Relaxed structures from a DFT study of an N vacancy near the interface of Si3N4 on the polar faces of Al0.25Ga0.75N

They can include metastable forms and reference structures, such as a clean host or a free molecule. Learned potentials proposed many of the starting structures, and made any amorphous part.

A periodic cell (Al20Ga55H21N145Si50, charge -1), relaxed in r2SCAN:
291
Lattice="11.4786 0 0 -0.4415 11.4701 0 -0.3003 -0.2072 23.7841" pbc="T T T"
H 7.28 10.31 0.021
N 10.235 1.168 0.491
N 0.039 6.615 0.535
N 9.192 4.339 0.564
N 6.082 5.038 0.672
N 7.015 1.966 0.753
N 3.871 2.719 0.82
N 2.133 8.891 0.827
N 10.577 9.666 0.815
N 4.312 11.084 0.772
N 1.657 0.41 0.949
N 0.817 3.518 0.872
N 3.113 5.81 0.95
N 8.318 7.357 0.893
N 5.252 8.051 0.895
N 7.481 10.414 1.006
Ga 8.767 2.472 1.21
Ga 5.724 3.213 1.329
Ga 7.845 5.533 1.321
Ga 10.147 7.84 1.317
Al 9.264 10.95 1.31
Ga 6.544 0.273 1.406
Ga 3.382 0.904 1.419
Al 0.432 1.674 1.358
Ga 10.958 4.846 1.356
Al 4.786 6.268 1.408
Ga 1.794 7.042 1.356
Al 0.853 10.18 1.4
Ga 2.625 4.096 1.463
Ga 6.999 8.617 1.523
Ga 3.909 9.331 1.477
N 8.803 2.501 3.227
N 9.237 10.926 3.227
N 0.369 1.747 3.271
N 5.68 3.318 3.314
N 10.967 4.833 3.278
N 7.838 5.529 3.287
N 4.839 6.327 3.347
N 10.109 7.833 3.278
N 0.867 10.069 3.314
N 6.536 0.2 3.356
N 3.501 0.954 3.372
N 2.595 4.053 3.407
N 1.74 7.106 3.359
N 6.956 8.604 3.434
N 3.902 9.316 3.406
Ga 1.697 0.439 3.904
Ga 10.105 1.233 3.927
Ga 7.005 2.011 3.901
Ga 0.815 3.516 3.943
Ga 9.203 4.279 3.913
Al 6.105 5.051 3.928
Al 3.057 5.829 3.901
Ga 8.335 7.318 3.935
Ga 10.553 9.637 3.917
Ga 3.926 2.752 3.967
Ga -0.029 6.595 3.966
Al 5.223 8.072 3.991
Al 2.142 8.849 3.981
Ga 7.462 10.425 3.95
Ga 4.351 11.139 4.015
N 6.113 5.038 5.824
N 3.002 5.843 5.833
N 1.696 0.455 5.88
N 10.097 1.221 5.881
N 6.989 1.953 5.88
N 3.902 2.747 5.914
N 0.776 3.541 5.903
N 9.252 4.294 5.872
N -0.031 6.55 5.922
N 8.335 7.348 5.882
N 5.192 8.125 5.875
N 2.164 8.847 5.884
N 10.536 9.644 5.87
N 7.423 10.449 5.906
N 4.371 11.124 5.97
Al 6.548 0.209 6.514
Ga 3.456 0.961 6.547
Ga 0.385 1.735 6.54
Ga 8.761 2.495 6.493
Ga 5.675 3.257 6.513
Ga 2.573 4.048 6.502
Al 10.98 4.796 6.502
Ga 7.874 5.55 6.476
Ga 4.779 6.313 6.495
Al 1.72 7.089 6.474
Ga 10.11 7.863 6.511
Ga 6.979 8.635 6.483
Al 3.893 9.361 6.507
Ga 0.831 10.139 6.535
Ga 9.21 10.91 6.529
N 6.531 0.214 8.42
N 8.751 2.499 8.438
N 10.983 4.787 8.4
N 7.819 5.549 8.414
N 1.716 7.091 8.366
N 6.94 8.621 8.43
N 3.914 9.326 8.398
N 3.416 0.999 8.511
N 0.41 1.699 8.512
N 5.626 3.282 8.475
N 2.605 4.003 8.467
N 4.822 6.311 8.458
N 10.097 7.905 8.456
N 0.837 10.186 8.508
N 9.204 10.91 8.482
Ga 9.192 4.308 9.017
Al 6.1 5.029 9.038
Ga -0.05 6.598 9.017
Ga 8.307 7.354 9.004
Al 5.215 8.087 9.012
Ga 10.08 1.232 9.098
Ga 6.974 1.996 9.082
Al 3.892 2.755 9.091
Ga 0.834 3.515 9.12
Ga 3.012 5.812 9.077
Ga 2.144 8.853 9.1
Ga 7.418 10.405 9.075
Ga 4.303 11.132 9.055
Al 1.709 0.45 9.151
Ga 10.549 9.687 9.18
N 9.18 4.311 10.94
N 6.114 5.001 10.932
N -0.039 6.639 10.94
N 8.326 7.378 10.913
N 5.196 8.088 10.897
N 10.055 1.293 11.042
N 3.889 2.766 10.991
N 2.946 5.843 11.025
N 7.413 10.411 11.038
N 4.25 11.05 10.995
N 1.667 0.452 11.068
N 7.026 1.982 11.054
N 0.803 3.495 11.119
N 2.161 8.804 11.066
N 10.539 9.75 11.2
Ga 10.95 4.864 11.527
Ga 4.767 6.276 11.543
Ga 6.448 0.171 11.595
Al 0.34 1.704 11.642
Al 8.774 2.578 11.572
Ga 5.654 3.23 11.627
Ga 7.845 5.617 11.579
Ga 10.078 7.897 11.607
Ga 6.967 8.594 11.556
Al 3.91 9.267 11.59
Ga 3.451 0.966 11.703
Al 1.644 7.07 11.673
Ga 2.588 4.058 11.779
Ga 9.113 11.024 11.756
Ga 0.925 10.121 11.858
H 0.226 1.507 13.22
H 3.63 1.108 13.271
N 6.079 0.04 13.429
N 8.938 2.943 13.375
N 4.982 6.125 13.437
N 6.953 8.284 13.44
N 10.769 5.199 13.452
N 8.048 5.761 13.495
N 1.347 7.166 13.542
N 9.952 7.814 13.498
N 4.028 8.709 13.529
N 5.56 3.16 13.724
N 2.922 4.294 13.652
N 9.008 -0.002 13.796
N 1.539 9.85 13.79
H 6.53 3.428 13.932
H -0.04 4.535 13.879
Si 9.128 4.561 13.939
H 4.227 9.641 13.93
Si 8.356 7.409 14.016
Si 5.455 7.635 14.035
Si -0.256 6.841 14.132
Si 4.525 4.679 14.206
H 0.424 2.653 14.313
Si 2.345 8.364 14.294
H 9.31 10.974 14.352
Si 5.622 1.375 14.476
Si 6.943 11.194 14.493
Si 8.84 1.725 14.563
N 0.53 3.396 15.015
N 7.268 1.401 15.15
Si 2.151 3.915 15.127
Si 0.868 10.607 15.102
N 1.52 0.804 15.388
N 10.638 10.661 15.506
N 9.175 4.305 15.605
N 3.371 2.761 15.693
N 5.643 7.685 15.742
N 8.405 7.831 15.724
N 4.667 0.512 15.781
N 10.09 1.834 15.767
N 6.577 10.199 15.805
N 4.678 4.881 15.93
N -0.464 6.76 15.881
Si 10.593 3.455 16.05
N 2.766 8.082 15.963
Si -0.109 0.806 16.141
Si 3.022 1.203 16.14
H 8.97 5.072 16.233
N 1.907 5.276 16.241
Si 6.994 8.598 16.31
Si 4.315 7.966 16.72
N 1.217 9.989 16.73
Si 4.549 3.389 16.831
Si 9.711 7.52 16.796
Si 5.259 10.905 16.81
H 6.493 2.166 16.991
Si 3.403 5.426 17.049
Si 0.454 5.755 17.016
Si -0.433 10.167 17.123
Si 2.468 9.18 17.446
N 4.194 9.616 17.353
N 11.045 4.198 17.496
N 5.733 2.454 17.609
N -0.162 0.294 17.849
N 2.594 1.357 17.787
H 6.732 5.897 17.809
N 10.212 8.902 17.78
N 3.943 6.775 17.921
N 3.462 4.02 18.011
N 9.274 6.367 17.998
N 7.037 8.781 18.018
N 6.813 0.162 18.067
H 2.005 0.636 18.175
N 0.5 6.794 18.421
H 8.684 2.147 18.746
Si 2.764 2.725 18.802
Si 7.815 5.855 18.806
Si 7.338 10.382 18.752
N 9.663 2.194 19.018
Si 10.057 3.882 18.969
Si 5.844 1.37 19.082
Si 10.494 6.475 19.235
N 2.072 8.871 19.182
Si 10.373 0.661 19.276
N 8.392 4.395 19.449
N 8.966 10.674 19.371
Si 10.09 9.287 19.494
Si 6.469 8.124 19.585
Si 4.141 6.366 19.66
N 5 -0.107 19.844
N 4.087 2.268 19.826
Si 1.485 7.322 19.782
N 1.449 3.042 19.889
N 10.983 4.964 19.952
N 5.155 5.085 19.964
N 2.44 5.936 20.092
N 4.835 7.999 20.09
N 7.441 6.868 20.175
N 9.87 7.764 20.175
N 6.661 9.746 20.2
N 2.198 0.352 20.361
N 6.485 2.524 20.38
N -0.02 9.896 20.424
Si 1.733 10.086 20.44
Si 1.183 4.687 20.482
Si 3.839 0.77 20.648
Si 5.018 3.542 20.55
Si 4.782 9.736 20.67
Si 1.173 1.602 20.922
Si 7.544 3.784 20.899
H -0.39 10.705 20.942
N 11.044 0.897 20.981
Si 8.676 7.358 21.336
N 0.654 7.406 21.447
H 0.1 8.261 21.44
N 3.127 9.87 21.565
Si 7.281 10.077 21.788
N 8.435 0.259 22.044
N 4.407 3.697 22.192
N 0.824 4.838 22.207
N 9.545 5.975 22.198
N 8.23 8.735 22.214
N 4.129 0.961 22.325
N 5.546 10.138 22.285
Si 9.915 1.192 22.388
N 1.735 2.261 22.419
N 10.351 2.931 22.418
H 5.348 6.274 22.389
H 7.66 0.791 22.46
Si 9.146 4.225 22.536
Si -0.166 6.227 22.497
Si 5.668 4.84 22.621
Si 4.06 10.831 22.803
Si 3.467 2.429 22.877
Si 0.503 3.338 22.932
H 1.909 8.668 23.588
H 10.209 9.433 23.575
H 7.972 7.353 23.671
H 4.982 7.905 23.657

A periodic cell (Al20Ga55H21N145Si50, net moment 1 μB), relaxed in r2SCAN:
291
Lattice="11.4786 0 0 -0.4415 11.4701 0 -0.3003 -0.2072 23.7841" pbc="T T T"
H 7.213 10.324 0.026
N 10.213 1.168 0.505
N 9.12 4.333 0.515
N -0.002 6.61 0.51
N 5.99 5.071 0.749
N 6.976 1.967 0.757
N 3.841 2.713 0.83
N 2.1 8.89 0.836
N 10.546 9.667 0.815
N 4.291 11.077 0.78
N 1.629 0.409 0.943
N 0.779 3.514 0.864
N 3.074 5.81 0.948
N 8.278 7.362 0.881
N 5.215 8.064 0.933
N 7.451 10.419 1.004
Ga 8.722 2.481 1.219
Ga 10.904 4.841 1.332
Ga 7.798 5.542 1.311
Ga 10.109 7.842 1.314
Al 9.234 10.947 1.321
Ga 6.515 0.276 1.429
Ga 3.352 0.894 1.433
Al 0.41 1.673 1.375
Ga 5.688 3.209 1.357
Ga 1.75 7.041 1.36
Al 0.821 10.181 1.408
Ga 2.589 4.097 1.471
Al 4.719 6.302 1.48
Ga 6.969 8.623 1.538
Ga 3.87 9.339 1.504
N 8.775 2.507 3.226
N 9.209 10.93 3.231
N 0.345 1.75 3.277
N 5.651 3.321 3.329
N 10.931 4.837 3.257
N 7.806 5.534 3.279
N 10.08 7.837 3.272
N 0.84 10.075 3.318
N 6.509 0.205 3.371
N 3.474 0.956 3.379
N 2.565 4.058 3.412
N 4.795 6.339 3.386
N 1.708 7.11 3.36
N 6.928 8.609 3.445
N 3.871 9.325 3.426
Ga 1.671 0.441 3.92
Ga 10.079 1.238 3.932
Ga 6.98 2.016 3.916
Ga 0.783 3.522 3.946
Ga 9.172 4.288 3.913
Al 6.076 5.058 3.938
Al 3.017 5.833 3.928
Ga 8.308 7.321 3.939
Ga 10.527 9.64 3.922
Ga 3.896 2.756 3.979
Ga -0.062 6.597 3.964
Al 5.195 8.086 4.014
Al 2.112 8.853 3.992
Ga 7.437 10.429 3.964
Ga 4.324 11.146 4.033
N 6.093 5.046 5.831
N 2.978 5.849 5.848
N 1.677 0.461 5.889
N 10.078 1.229 5.883
N 6.971 1.961 5.888
N 3.881 2.754 5.921
N 0.754 3.549 5.904
N 9.233 4.303 5.87
N -0.052 6.555 5.92
N 8.316 7.355 5.883
N 5.173 8.136 5.891
N 2.143 8.854 5.893
N 10.517 9.651 5.872
N 7.405 10.457 5.914
N 4.351 11.133 5.982
Al 6.531 0.217 6.523
Ga 0.367 1.743 6.545
Ga 8.744 2.504 6.497
Ga 5.656 3.265 6.52
Ga 2.55 4.054 6.511
Al 10.961 4.803 6.506
Ga 7.856 5.558 6.48
Ga 4.759 6.321 6.503
Al 1.698 7.098 6.484
Ga 10.091 7.87 6.513
Ga 6.963 8.642 6.491
Al 3.873 9.37 6.52
Ga 0.811 10.146 6.544
Ga 9.193 10.918 6.534
Ga 3.437 0.969 6.558
N 6.521 0.223 8.427
N 8.742 2.509 8.441
N 10.973 4.796 8.405
N 7.81 5.559 8.418
N 1.706 7.104 8.373
N 6.93 8.631 8.437
N 3.903 9.336 8.409
N 3.406 1.008 8.519
N 0.401 1.708 8.518
N 5.616 3.291 8.479
N 2.594 4.012 8.474
N 4.811 6.321 8.465
N 10.086 7.915 8.457
N 0.827 10.197 8.515
N 9.196 10.921 8.486
Ga 9.181 4.318 9.018
Al 6.09 5.039 9.04
Ga -0.059 6.61 9.016
Ga 8.298 7.365 9.005
Al 5.206 8.098 9.018
Ga 10.072 1.243 9.1
Ga 6.966 2.005 9.082
Al 3.883 2.764 9.093
Ga 0.825 3.524 9.123
Ga 3.003 5.822 9.079
Ga 2.134 8.865 9.109
Ga 7.411 10.414 9.076
Ga 4.294 11.142 9.061
Al 1.7 0.46 9.159
Ga 10.541 9.697 9.18
N 9.177 4.324 10.942
N 6.111 5.011 10.933
N -0.035 6.657 10.939
N 8.325 7.39 10.915
N 5.195 8.101 10.906
N 10.055 1.306 11.046
N 3.889 2.774 10.992
N 2.947 5.856 11.027
N 7.415 10.421 11.039
N 4.25 11.062 11.002
N 1.669 0.464 11.082
N 7.028 1.992 11.055
N 0.804 3.506 11.127
N 2.16 8.821 11.079
N 10.54 9.763 11.201
Ga 10.951 4.88 11.511
Ga 4.767 6.288 11.543
Ga 6.451 0.179 11.588
Al 0.339 1.716 11.644
Al 8.774 2.59 11.572
Ga 5.655 3.238 11.62
Ga 7.842 5.631 11.574
Ga 10.078 7.911 11.599
Ga 6.967 8.607 11.557
Al 3.911 9.281 11.598
Ga 3.457 0.979 11.705
Al 1.651 7.085 11.671
Ga 9.116 11.035 11.747
Ga 2.595 4.07 11.773
Ga 0.922 10.133 11.867
H 0.223 1.503 13.225
H 3.674 1.126 13.279
N 6.093 0.032 13.423
N 8.942 2.96 13.382
N 10.777 5.224 13.435
N 4.999 6.138 13.437
N 6.962 8.304 13.448
N 8.054 5.782 13.49
N 1.368 7.177 13.543
N 9.965 7.837 13.495
N 4.031 8.721 13.548
N 2.962 4.294 13.643
N 5.58 3.158 13.717
N 9.02 0.011 13.799
H -0.022 4.562 13.844
N 1.533 9.861 13.828
H 6.555 3.41 13.92
Si 9.137 4.587 13.923
H 4.235 9.654 13.944
Si 8.37 7.428 14.008
Si 5.465 7.647 14.036
Si -0.239 6.862 14.111
H 0.469 2.666 14.248
Si 4.563 4.682 14.195
Si 2.352 8.375 14.312
H 9.32 10.988 14.352
Si 5.618 1.365 14.457
Si 6.955 11.191 14.486
Si 8.839 1.733 14.558
N 0.567 3.409 14.955
N 7.269 1.398 15.148
Si 2.189 3.917 15.107
Si 0.871 10.628 15.137
N 1.519 0.83 15.419
N 9.22 4.35 15.592
N 10.641 10.692 15.555
N 3.386 2.759 15.7
N 5.653 7.681 15.748
N 8.435 7.845 15.721
N 4.668 0.491 15.77
N 10.089 1.868 15.778
N 6.588 10.189 15.795
N 4.725 4.866 15.923
N -0.413 6.792 15.869
Si 10.638 3.482 15.969
N 2.766 8.09 15.996
Si -0.108 0.842 16.159
Si 3.039 1.203 16.152
H 9.049 5.128 16.215
N 1.968 5.275 16.233
Si 7.011 8.592 16.303
Si 4.332 7.96 16.739
Si 4.584 3.374 16.813
Si 9.76 7.561 16.775
N 1.233 10.044 16.785
Si 5.268 10.882 16.787
H 6.497 2.113 16.945
Si 3.464 5.413 17.049
Si 0.527 5.795 16.982
Si -0.422 10.222 17.171
N -0.337 4.171 17.427
N 4.214 9.608 17.369
Si 2.482 9.192 17.457
N 5.747 2.408 17.573
H 6.772 5.908 17.74
N 2.649 1.361 17.811
N 10.246 8.927 17.798
N -0.208 0.368 17.892
N 4.005 6.747 17.941
N 3.541 4.022 18.033
N 9.344 6.399 17.967
N 7.057 8.761 18.016
N 6.83 0.127 18.053
H 2.088 0.632 18.221
H 8.909 2.103 18.39
N 0.561 6.797 18.41
Si 7.867 5.867 18.719
Si 2.836 2.729 18.824
Si 10.178 3.936 18.839
Si 7.345 10.352 18.756
Si 5.837 1.305 19.026
N 8.486 4.337 19.122
N 9.525 2.2 19.212
Si 10.547 6.502 19.215
N 2.104 8.863 19.196
Si 10.37 0.629 19.37
N 8.971 10.648 19.412
Si 10.11 9.277 19.513
Si 6.494 8.091 19.58
Si 4.197 6.322 19.687
N 5.005 -0.145 19.835
N 4.168 2.256 19.846
Si 1.54 7.306 19.788
N 1.498 3.035 19.893
N 11.025 4.962 19.904
N 5.244 5.076 20.097
N 2.487 5.91 20.105
N 7.484 6.82 20.12
N 4.869 7.957 20.117
N 9.896 7.753 20.18
N 6.668 9.716 20.202
N 6.592 2.433 20.255
N 2.221 0.345 20.364
Si 8.078 3.218 20.352
N 0.002 9.889 20.438
Si 1.22 4.675 20.484
Si 1.758 10.075 20.45
Si 5.157 3.497 20.584
Si 3.869 0.752 20.652
Si 4.793 9.701 20.677
Si 1.198 1.593 20.926
N 11.055 0.898 21.014
H -0.367 10.669 20.992
Si 8.681 7.316 21.311
N 0.669 7.371 21.435
H 0.131 8.236 21.43
N 3.139 9.844 21.575
Si 7.286 10.038 21.794
N 8.444 0.233 22.055
N 9.529 5.921 22.135
N 4.504 3.604 22.219
N 0.811 4.815 22.192
N 8.221 8.681 22.198
N 4.135 0.932 22.33
N 5.553 10.116 22.29
Si 9.911 1.173 22.443
N 1.733 2.257 22.426
N 10.304 2.927 22.409
H 7.675 0.737 22.518
Si 9.06 4.21 22.468
Si -0.179 6.201 22.483
H 4.815 6.304 22.553
Si 5.414 4.967 22.766
Si 4.062 10.803 22.817
Si 3.468 2.387 22.895
Si 0.477 3.325 22.928
H 1.887 8.671 23.598
H 10.187 9.435 23.576
H 7.933 7.376 23.661
H 4.932 7.904 23.696

A periodic cell (Al20Ga55H21N145Si50, charge +1), relaxed in r2SCAN:
291
Lattice="11.4786 0 0 -0.4415 11.4701 0 -0.3003 -0.2072 23.7841" pbc="T T T"
H 7.297 10.282 0.034
N 10.188 1.156 0.486
N 0.026 6.594 0.526
N 7.002 1.961 0.777
N 3.856 2.712 0.818
N 0.756 3.491 0.83
N 9.195 4.371 0.762
N 6.128 5.015 0.828
N 2.127 8.875 0.834
N 10.568 9.655 0.823
N 4.302 11.057 0.798
N 1.641 0.399 0.925
N 3.108 5.782 0.913
N 8.31 7.344 0.947
N 5.249 8.017 0.908
N 7.471 10.399 1.02
Ga 8.751 2.467 1.288
Ga 10.145 7.835 1.343
Al 9.255 10.935 1.333
Ga 6.541 0.258 1.437
Ga 3.357 0.886 1.437
Al 0.404 1.649 1.357
Ga 5.703 3.165 1.432
Ga 2.586 4.08 1.447
Ga 10.968 4.841 1.421
Al 4.767 6.247 1.448
Ga 1.792 7.024 1.353
Al 0.846 10.17 1.409
Ga 7.869 5.557 1.519
Ga 3.901 9.299 1.506
Ga 6.988 8.605 1.556
N 9.231 10.919 3.242
N 0.36 1.737 3.269
N 8.792 2.494 3.278
N 10.978 4.827 3.328
N 10.11 7.827 3.298
N 0.866 10.065 3.318
N 6.531 0.195 3.376
N 3.493 0.946 3.377
N 5.67 3.303 3.373
N 2.582 4.042 3.393
N 7.837 5.535 3.421
N 4.824 6.313 3.37
N 1.739 7.095 3.354
N 3.9 9.305 3.424
N 6.95 8.598 3.46
Ga 1.688 0.431 3.923
Al 3.042 5.815 3.925
Ga 10.555 9.634 3.935
Ga 10.104 1.221 3.955
Ga 7.002 1.996 3.957
Ga 3.904 2.741 3.994
Ga 0.814 3.499 3.971
Ga 9.216 4.268 3.974
Al 6.088 5.045 3.988
Ga -0.024 6.594 3.996
Ga 8.341 7.338 3.997
Al 5.217 8.063 4.02
Al 2.138 8.84 3.991
Ga 7.457 10.419 3.978
Ga 4.344 11.132 4.034
N 2.997 5.837 5.847
N 1.696 0.453 5.891
N 10.099 1.219 5.902
N 6.989 1.95 5.916
N 3.896 2.744 5.931
N 0.778 3.534 5.921
N 9.257 4.29 5.917
N 6.104 5.036 5.869
N -0.029 6.552 5.943
N 8.339 7.358 5.926
N 5.191 8.124 5.897
N 2.164 8.845 5.891
N 10.538 9.645 5.883
N 7.422 10.451 5.926
N 4.37 11.124 5.982
Al 6.546 0.207 6.539
Ga 8.764 2.491 6.524
Ga 5.669 3.252 6.539
Ga 2.57 4.044 6.524
Al 10.987 4.796 6.525
Ga 7.875 5.553 6.499
Ga 4.772 6.315 6.519
Al 1.721 7.091 6.489
Ga 10.118 7.869 6.536
Ga 6.977 8.641 6.509
Al 3.891 9.363 6.522
Ga 0.834 10.138 6.548
Ga 9.212 10.908 6.547
Ga 3.455 0.957 6.565
Ga 0.388 1.729 6.559
N 6.534 0.218 8.441
N 10.992 4.792 8.419
N 7.827 5.557 8.433
N 1.723 7.102 8.376
N 3.917 9.337 8.412
N 3.422 1.002 8.525
N 0.417 1.698 8.527
N 8.757 2.502 8.464
N 5.63 3.284 8.494
N 2.609 4.005 8.483
N 4.825 6.321 8.475
N 10.107 7.913 8.475
N 6.945 8.632 8.45
N 0.845 10.193 8.519
N 9.21 10.914 8.498
Ga 9.198 4.316 9.026
Al 6.107 5.035 9.04
Ga -0.039 6.606 9.024
Ga 8.314 7.364 9.01
Al 5.22 8.101 9.017
Ga 10.089 1.234 9.108
Ga 6.979 2 9.096
Al 3.898 2.756 9.099
Ga 0.836 3.514 9.125
Ga 3.014 5.819 9.073
Ga 2.15 8.861 9.108
Ga 7.424 10.415 9.088
Ga 4.308 11.14 9.072
Al 1.718 0.454 9.164
Ga 10.56 9.694 9.186
N 6.125 5.013 10.932
N -0.02 6.653 10.946
N 8.339 7.394 10.921
N 5.209 8.113 10.901
N 3.901 2.771 10.998
N 9.189 4.326 10.951
N 2.955 5.855 11.016
N 4.263 11.065 11.018
N 1.684 0.46 11.084
N 10.068 1.299 11.053
N 7.036 1.994 11.073
N 0.804 3.496 11.124
N 2.173 8.819 11.08
N 7.423 10.431 11.054
N 10.557 9.762 11.207
Ga 10.963 4.878 11.515
Ga 4.777 6.299 11.5
Ga 6.458 0.186 11.607
Al 0.35 1.705 11.648
Al 8.79 2.588 11.567
Ga 5.665 3.247 11.617
Ga 7.853 5.634 11.571
Ga 10.095 7.91 11.595
Ga 6.982 8.613 11.55
Al 3.921 9.284 11.591
Ga 3.465 0.98 11.72
Ga 2.588 4.065 11.736
Al 1.665 7.083 11.668
Ga 9.132 11.03 11.745
Ga 0.938 10.134 11.862
H 0.242 1.47 13.229
H 3.657 1.129 13.293
N 8.98 2.953 13.371
N 10.79 5.229 13.445
N 4.997 6.17 13.388
N 6.979 8.321 13.446
N 6.097 0.078 13.457
N 8.063 5.788 13.493
N 1.384 7.181 13.544
N 9.983 7.84 13.491
N 4.05 8.734 13.547
N 2.911 4.316 13.604
N 5.571 3.208 13.749
N 9.03 0.006 13.811
H -0.019 4.554 13.849
N 1.575 9.867 13.829
H 6.536 3.509 13.94
Si 9.148 4.584 13.91
H 4.247 9.673 13.93
Si 8.388 7.437 13.996
Si 5.48 7.661 14.01
Si 4.492 4.747 14.133
Si -0.224 6.866 14.111
H 0.445 2.622 14.251
Si 2.372 8.373 14.302
H 9.329 10.977 14.356
Si 5.673 1.431 14.483
Si 8.882 1.732 14.549
Si 6.968 11.219 14.502
N 0.547 3.373 14.95
Si 2.15 3.924 15.069
Si 0.914 10.626 15.139
N 7.312 1.432 15.172
N 1.559 0.824 15.45
N 9.194 4.314 15.573
N 10.688 10.666 15.558
N 3.39 2.778 15.659
N 5.678 7.689 15.729
N 8.455 7.888 15.709
N 10.11 1.831 15.782
N 4.544 5.012 15.834
N 6.593 10.216 15.818
N 4.742 0.602 15.864
N -0.415 6.816 15.869
Si 10.621 3.458 15.975
N 2.793 8.052 15.995
Si -0.081 0.817 16.177
Si 3.067 1.234 16.173
H 9.037 5.096 16.194
N 1.849 5.255 16.212
Si 7.024 8.603 16.282
H 6.753 2.644 16.719
Si 4.548 3.524 16.692
Si 4.356 7.948 16.712
Si 9.788 7.61 16.75
N 1.288 10.02 16.78
Si 5.259 10.881 16.781
Si 3.325 5.464 16.993
Si 0.421 5.741 16.997
Si -0.359 10.2 17.176
N 6.054 3.074 17.336
N 11.038 4.197 17.43
N 4.232 9.597 17.38
Si 2.497 9.147 17.475
H 6.751 6.157 17.689
N 2.73 1.365 17.843
N 10.301 8.918 17.818
N -0.131 0.31 17.898
N 9.371 6.461 17.938
N 3.987 6.732 17.917
N 3.489 4.032 17.974
N 7.062 8.731 18.009
N 6.864 0.085 18.081
H 2.159 0.626 18.229
H 8.925 1.982 18.165
N 0.565 6.692 18.468
Si 7.897 6.005 18.613
Si 2.732 2.772 18.816
Si 9.942 3.846 18.798
N 8.208 4.332 18.808
Si 7.399 10.272 18.762
N 9.592 2.149 18.921
Si 6.63 3.701 18.85
Si 10.517 6.481 19.234
N 2.095 8.812 19.218
Si 10.357 0.672 19.296
Si 6.08 0.858 19.355
N 8.974 10.643 19.391
Si 10.109 9.264 19.528
Si 4.208 6.189 19.574
Si 6.48 8.059 19.576
N 5.406 4.761 19.726
N 1.275 2.997 19.768
Si 1.575 7.218 19.809
N 10.775 4.904 19.897
N 6.4 2.385 19.983
N 4.494 11.272 19.955
N 3.773 2.368 20.126
N 2.535 5.802 20.103
N 7.481 6.796 20.098
N 4.873 7.813 20.138
N 9.866 7.741 20.195
N 6.616 9.685 20.192
N 2.146 0.282 20.375
Si 1.003 4.589 20.422
N -0.042 9.857 20.5
Si 1.699 10.018 20.475
Si 5.028 3.349 20.643
Si 3.741 0.768 20.689
Si 4.7 9.546 20.767
Si 1.124 1.586 20.892
N 10.972 0.933 20.997
H -0.401 10.677 21.005
Si 8.651 7.312 21.335
N 0.655 7.296 21.411
H 0.138 8.176 21.384
N 3.08 9.77 21.612
Si 7.227 10.015 21.799
N 8.321 0.226 22.035
N 0.689 4.775 22.135
N 9.448 5.958 22.232
N 8.163 8.674 22.2
N 4.758 3.584 22.299
H 5.924 5.965 22.268
N 5.491 10.035 22.3
N 4.091 0.899 22.35
Si 9.776 1.218 22.398
N 1.692 2.298 22.372
N 10.04 2.982 22.414
H 7.569 0.717 22.542
Si -0.233 6.182 22.503
Si 8.836 4.331 22.761
Si 4.023 10.771 22.847
Si 3.48 2.405 22.886
Si 0.345 3.306 22.896
Si 6.054 4.622 22.892
H 1.913 8.659 23.597
H 10.218 9.428 23.583
H 7.947 7.269 23.717
H 4.982 7.885 23.672
